Relaxed structures: Pm-3m YZn(100) on Fm-3m Pb(100)

5 cells of YZn(100) on 5 of Pb(100), with [01-2] along [01-3]; the film is strained by −1.2% and −1.2% in the plane and +1.2% along its normal. The learned potential PET-MAD placed the film on the substrate, for up to three pairs of terminations. DFT then relaxed up to 6 Å on each side of the interface, with the rest of the substrate held and the rest of the film rigid, and the same atoms of each slab alone.

The interface (25 Pb, 20 Y and 20 Zn atoms), relaxed in r2SCAN+rVV10:
65
Lattice="3.5091 7.0181 0 -7.0181 3.5091 0 0 0 38.4" pbc="T T F"
Pb -3.511 3.505 6.78
Pb -0.002 3.505 6.78
Pb -3.511 7.014 6.78
Pb -0.002 7.014 6.78
Pb 3.507 7.014 6.78
Pb -1.76 1.749 9.15
Pb -5.269 5.258 9.15
Pb -1.76 5.258 9.15
Pb 1.749 5.258 9.15
Pb -1.76 8.767 9.15
Pb 0 0 11.713
Pb -3.509 3.509 11.713
Pb 0 3.509 11.713
Pb -3.509 7.018 11.713
Pb 0 7.018 11.713
Pb 1.752 5.26 13.888
Pb -1.777 1.743 14.111
Pb -1.746 5.241 14.117
Pb -5.237 5.272 14.149
Pb -1.766 8.799 14.139
Pb -1.016 3.128 16.882
Pb -5.933 3.744 16.889
Pb 1.789 5.182 16.949
Pb -3.166 5.891 16.896
Pb -0.273 7.991 16.87
Y -3.472 3.43 19.125
Y -0.677 5.537 19.105
Y -5.578 6.229 19.106
Y 2.133 7.652 19.105
Y -2.763 8.351 19.105
Zn -1.005 3.083 20.909
Zn -5.944 3.781 20.911
Zn 1.789 5.186 20.882
Zn -3.126 5.902 20.909
Zn -0.316 7.981 20.911
Y -3.475 3.433 22.657
Y -0.668 5.536 22.656
Y -5.578 6.239 22.657
Y 2.138 7.644 22.655
Y -2.772 8.347 22.657
Zn -1.019 3.081 24.41
Zn -5.931 3.783 24.41
Zn 1.789 5.186 24.41
Zn -3.124 5.888 24.41
Zn -0.317 7.994 24.41
Y -3.475 3.432 26.208
Y -0.668 5.537 26.208
Y -5.58 6.239 26.208
Y 2.14 7.643 26.208
Y -2.773 8.345 26.208
Zn -1.016 3.083 27.996
Zn -5.928 3.784 27.996
Zn 1.792 5.188 27.996
Zn -3.121 5.89 27.996
Zn -0.314 7.995 27.996
Y -3.475 3.427 29.805
Y -0.668 5.532 29.805
Y -5.581 6.234 29.805
Y 2.139 7.638 29.805
Y -2.774 8.339 29.805
Zn -1.016 3.077 31.45
Zn -5.929 3.779 31.45
Zn 1.791 5.183 31.45
Zn -3.122 5.884 31.45
Zn -0.315 7.99 31.45

The strained slab of Pm-3m YZn(100) alone (20 Y and 20 Zn atoms), relaxed in r2SCAN+rVV10:
40
Lattice="3.5091 7.0181 0 -7.0181 3.5091 0 0 0 25.6" pbc="T T F"
Y -3.474 3.433 6.732
Y -0.668 5.54 6.737
Y -5.582 6.24 6.733
Y 2.14 7.642 6.736
Y -2.773 8.345 6.735
Zn -1.019 3.081 8.352
Zn -5.929 3.784 8.352
Zn 1.79 5.185 8.354
Zn -3.127 5.888 8.352
Zn -0.316 7.998 8.353
Y -3.475 3.433 10.182
Y -0.668 5.539 10.181
Y -5.581 6.24 10.181
Y 2.14 7.643 10.181
Y -2.773 8.345 10.181
Zn -1.019 3.082 11.935
Zn -5.932 3.784 11.935
Zn 1.788 5.187 11.935
Zn -3.125 5.889 11.935
Zn -0.317 7.995 11.935
Y -3.475 3.433 13.733
Y -0.668 5.538 13.733
Y -5.581 6.24 13.733
Y 2.139 7.644 13.733
Y -2.774 8.346 13.733
Zn -1.016 3.084 15.521
Zn -5.929 3.785 15.521
Zn 1.791 5.189 15.521
Zn -3.122 5.891 15.521
Zn -0.314 7.996 15.521
Y -3.476 3.428 17.329
Y -0.669 5.533 17.329
Y -5.581 6.235 17.329
Y 2.139 7.639 17.329
Y -2.774 8.341 17.329
Zn -1.017 3.078 18.975
Zn -5.93 3.78 18.975
Zn 1.79 5.184 18.975
Zn -3.123 5.885 18.975
Zn -0.315 7.991 18.975

The interface (25 Pb, 20 Y and 20 Zn atoms), relaxed in r2SCAN+rVV10:
65
Lattice="3.5091 7.0181 0 -7.0181 3.5091 0 0 0 38.4" pbc="T T F"
Pb -3.511 3.505 6.967
Pb -0.002 3.505 6.967
Pb -3.511 7.014 6.967
Pb -0.002 7.014 6.967
Pb 3.507 7.014 6.967
Pb -1.76 1.749 9.337
Pb -5.269 5.258 9.337
Pb -1.76 5.258 9.337
Pb 1.749 5.258 9.337
Pb -1.76 8.767 9.337
Pb 0 0 11.9
Pb -3.509 3.509 11.9
Pb 0 3.509 11.9
Pb -3.509 7.018 11.9
Pb 0 7.018 11.9
Pb -5.316 5.235 14.173
Pb -1.699 5.251 14.191
Pb 1.748 5.325 14.223
Pb -1.723 8.824 14.225
Pb -1.74 1.792 14.274
Pb -3.604 6.757 16.591
Pb 0.126 3.415 16.88
Pb 3.401 6.881 16.931
Pb -3.17 3.643 16.974
Pb -0.209 7.329 16.985
Zn -5.797 5.052 18.724
Zn -1.202 4.965 18.778
Zn 1.461 6.092 18.817
Zn -4.71 2.383 18.855
Zn -3.315 7.572 19.138
Y -1.709 2.033 19.653
Y 1.054 3.975 20.648
Y -3.606 4.803 20.581
Y -0.858 7.093 20.703
Y -3.212 9.941 20.756
Zn -3.985 2.457 22.369
Zn -1.32 4.429 22.399
Zn 1.468 6.693 22.448
Zn -3.42 7.32 22.351
Zn 0.778 1.735 22.485
Y -1.649 2.07 24.159
Y 1.159 4.176 24.159
Y -3.754 4.878 24.159
Y -0.947 6.983 24.159
Y -3.052 9.79 24.159
Zn 0.808 1.72 25.956
Zn -4.105 2.421 25.956
Zn -1.298 4.527 25.956
Zn 1.51 6.632 25.956
Zn -3.403 7.334 25.956
Y -1.648 2.068 27.732
Y 1.159 4.174 27.732
Y -3.754 4.876 27.732
Y -0.946 6.981 27.732
Y -3.052 9.789 27.732
Zn 0.808 1.718 29.589
Zn -4.104 2.42 29.589
Zn -1.297 4.525 29.589
Zn 1.51 6.63 29.589
Zn -3.402 7.332 29.589
Y -1.648 2.063 31.253
Y 1.159 4.168 31.253
Y -3.753 4.87 31.253
Y -0.946 6.976 31.253
Y -3.052 9.783 31.253

The strained slab of Pm-3m YZn(100) alone (20 Y and 20 Zn atoms), relaxed in r2SCAN+rVV10:
40
Lattice="3.5091 7.0181 0 -7.0181 3.5091 0 0 0 25.6" pbc="T T F"
Zn 0.803 1.695 6.564
Zn -4.107 2.407 6.567
Zn -1.29 4.518 6.561
Zn 1.531 6.629 6.567
Zn -3.379 7.339 6.565
Y -1.643 2.066 8.293
Y 1.169 4.164 8.286
Y -3.746 4.872 8.287
Y -0.934 6.97 8.293
Y -3.043 9.781 8.298
Zn 0.818 1.714 10.102
Zn -4.094 2.414 10.103
Zn -1.289 4.518 10.102
Zn 1.517 6.622 10.103
Zn -3.395 7.322 10.102
Y -1.639 2.062 11.878
Y 1.168 4.167 11.878
Y -3.745 4.869 11.878
Y -0.938 6.975 11.878
Y -3.043 9.782 11.878
Zn 0.817 1.711 13.676
Zn -4.096 2.413 13.676
Zn -1.289 4.518 13.676
Zn 1.519 6.624 13.676
Zn -3.394 7.325 13.676
Y -1.639 2.06 15.452
Y 1.168 4.165 15.452
Y -3.745 4.867 15.452
Y -0.937 6.973 15.452
Y -3.043 9.78 15.452
Zn 0.817 1.709 17.308
Zn -4.095 2.411 17.308
Zn -1.288 4.516 17.308
Zn 1.519 6.622 17.308
Zn -3.394 7.324 17.308
Y -1.639 2.055 18.973
Y 1.168 4.16 18.973
Y -3.745 4.862 18.973
Y -0.937 6.967 18.973
Y -3.043 9.775 18.973
